Relaxed surfaces of NaTl4In5Se10 (I4/m)

Miller indices refer to the conventional cell with roughly a = 8.0 Å, c = 34.3 Å. A slab's termination, or an adsorbate's site, needn't be the most stable one. Unless it was free, the lattice is the bulk crystal's, which may come from another functional.

A (100) slab (30 In, 6 Na, 60 Se and 24 Tl atoms), relaxed in r2SCAN+rVV10:
120
Lattice="7.9858 0 0 0 34.2556 0 0 0 25.7689" pbc="T T F"
Se 6.665 10.344 7.431
Se 6.665 23.912 7.431
Se 6.61 3.418 7.531
Se 1.435 6.854 7.507
Se 1.435 27.401 7.507
Se 6.61 30.838 7.531
Se 1.395 0 7.558
Se 1.537 13.816 7.555
Se 6.323 17.128 7.612
Se 1.537 20.44 7.555
In 7.967 8.586 8.793
In 0.105 12.035 8.789
In 7.922 15.446 8.783
In 7.922 18.81 8.783
In 0.105 22.22 8.789
In 7.967 25.67 8.793
In 7.969 1.704 8.908
In 0.055 5.133 8.854
Tl 3.886 8.549 8.947
Tl 4.134 11.928 8.925
Tl 4.134 22.328 8.925
Tl 3.886 25.707 8.947
In 0.055 29.122 8.854
In 7.969 32.551 8.908
Tl 3.934 1.701 9.044
Tl 4.123 5.102 8.962
Tl 4.123 29.153 8.962
Tl 3.934 32.554 9.044
Na 3.905 15.382 9.228
Na 3.905 18.874 9.228
Se 6.565 6.857 10.23
Se 6.539 13.69 10.185
Se 1.435 17.128 10.169
Se 6.539 20.565 10.185
Se 6.565 27.399 10.23
Se 1.411 10.268 10.268
Se 1.411 23.988 10.268
Se 6.622 0 10.417
Se 1.394 3.407 10.359
Se 1.394 30.849 10.359
Se 5.353 17.128 11.446
Se 2.536 0 11.532
Se 5.42 3.409 11.51
Se 2.632 6.852 11.456
Se 5.384 10.281 11.475
Se 2.616 13.708 11.465
Se 2.616 20.547 11.465
Se 5.384 23.975 11.475
Se 2.632 27.404 11.456
Se 5.42 30.847 11.51
Na 0 1.749 12.884
In 3.993 1.704 12.884
In 3.993 5.131 12.884
Tl 0 5.215 12.884
Tl 0 8.599 12.884
In 3.993 8.571 12.884
Tl 0 12.03 12.884
In 3.993 12.001 12.884
Tl 0 15.429 12.884
In 3.993 15.422 12.884
Tl 0 18.826 12.884
In 3.993 18.834 12.884
Tl 0 22.225 12.884
In 3.993 22.254 12.884
Tl 0 25.656 12.884
In 3.993 25.684 12.884
Tl 0 29.041 12.884
In 3.993 29.125 12.884
Na 0 32.507 12.884
In 3.993 32.552 12.884
Se 5.45 0 14.237
Se 2.566 3.409 14.258
Se 5.354 6.852 14.313
Se 2.602 10.281 14.294
Se 5.37 13.708 14.304
Se 2.633 17.128 14.323
Se 5.37 20.547 14.304
Se 2.602 23.975 14.294
Se 5.354 27.404 14.313
Se 2.566 30.847 14.258
Se 1.364 0 15.352
Se 6.592 3.407 15.41
Se 6.592 30.849 15.41
Se 1.42 6.857 15.539
Se 6.575 10.268 15.501
Se 6.575 23.988 15.501
Se 1.42 27.399 15.539
Se 1.447 13.69 15.584
Se 6.551 17.128 15.6
Se 1.447 20.565 15.584
Na 4.08 15.382 16.541
Na 4.08 18.874 16.541
Tl 4.052 1.701 16.725
Tl 4.052 32.554 16.725
Tl 3.862 5.102 16.807
Tl 4.1 8.549 16.822
Tl 3.852 11.928 16.844
Tl 3.852 22.328 16.844
Tl 4.1 25.707 16.822
Tl 3.862 29.153 16.807
In 0.017 1.704 16.861
In 7.931 5.133 16.915
In 7.931 29.122 16.915
In 0.017 32.551 16.861
In 0.018 8.586 16.976
In 7.88 12.035 16.98
In 0.064 15.446 16.986
In 0.064 18.81 16.986
In 7.88 22.22 16.98
In 0.018 25.67 16.976
Se 6.591 0 18.211
Se 1.376 3.418 18.238
Se 6.449 13.816 18.214
Se 1.663 17.128 18.157
Se 6.449 20.44 18.214
Se 1.376 30.838 18.238
Se 6.551 6.854 18.262
Se 1.321 10.344 18.338
Se 1.321 23.912 18.338
Se 6.551 27.401 18.262

A (101) slab (20 In, 4 Na, 40 Se and 16 Tl atoms), relaxed in r2SCAN+rVV10 with the first 42 atoms held:
80
Lattice="7.9858 0 0 -3.9929 17.587 0 0 0 31.6384" pbc="T T F"
Se 1.375 10.605 11.751
Se 2.618 6.982 12.111
In 3.993 1.648 12.315
Na 0 1.69 12.325
Se -1.44 13.972 12.486
Se 5.403 10.331 12.927
Tl 0 5.036 13.105
In 3.993 4.98 13.092
Se 1.482 17.284 13.232
Se 2.631 13.702 13.646
Tl 0 8.337 13.874
In 3.993 8.34 13.875
Se 2.553 2.996 14.027
Se -2.657 17.017 14.376
Tl 0 11.708 14.66
In 3.993 11.701 14.658
Se 5.368 6.342 14.857
Se 6.624 2.726 15.187
Tl 0 15.027 15.434
In 3.993 15.032 15.435
Se 2.583 9.707 15.605
Se 1.41 6.067 16.033
In 0 0.742 16.203
Tl 3.993 0.747 16.205
Se -2.631 13.048 16.451
Se -1.375 9.432 16.782
In 0 4.073 16.98
Tl 3.993 4.066 16.978
Se 2.657 16.344 17.262
Se 1.44 12.778 17.611
In 0 7.434 17.764
Tl 3.993 7.437 17.764
Se 1.362 2.072 17.992
Se -1.482 16.077 18.407
Tl 3.993 10.738 18.534
In 0 10.794 18.547
Se 6.576 5.443 18.711
Se 5.433 1.802 19.152
In 0 14.126 19.324
Na 3.993 14.084 19.314
Se 1.375 8.792 19.528
Se 2.618 5.169 19.888
Se 6.714 4.567 7.47
Se 1.471 8.012 8.204
Tl 4.131 1.708 8.534
In -0.459 2.742 9.038
Se -1.372 11.322 8.99
In 0.174 6.003 9.126
Tl 4.207 5.657 9.157
Se 6.706 0.481 9.533
Se 1.496 14.606 9.845
In -0.021 9.322 9.895
Tl 3.9 9.115 10.046
Se 1.46 3.968 10.241
Se 2.483 0.29 10.676
In 0.038 12.637 10.72
Se -1.392 7.268 10.847
Tl 4.069 12.465 10.833
Se 5.41 3.622 11.341
In 0.036 15.922 11.51
Na 3.79 15.925 11.649
Na -3.79 17.436 19.989
In -0.036 17.439 20.128
Se -1.417 12.152 20.298
Tl -0.076 3.309 20.805
Se 5.385 8.506 20.792
In 3.955 3.137 20.919
Se 1.51 15.484 20.962
Se 2.533 11.806 21.398
Tl 0.093 6.659 21.593
In 4.014 6.452 21.743
Se 2.497 1.168 21.793
Se -2.714 15.293 22.106
In 3.819 9.771 22.512
Tl -0.214 10.117 22.481
Se 5.365 4.452 22.648
In 4.452 13.032 22.6
Tl -0.138 14.066 23.104
Se 2.522 7.762 23.435
Se 5.265 11.207 24.169
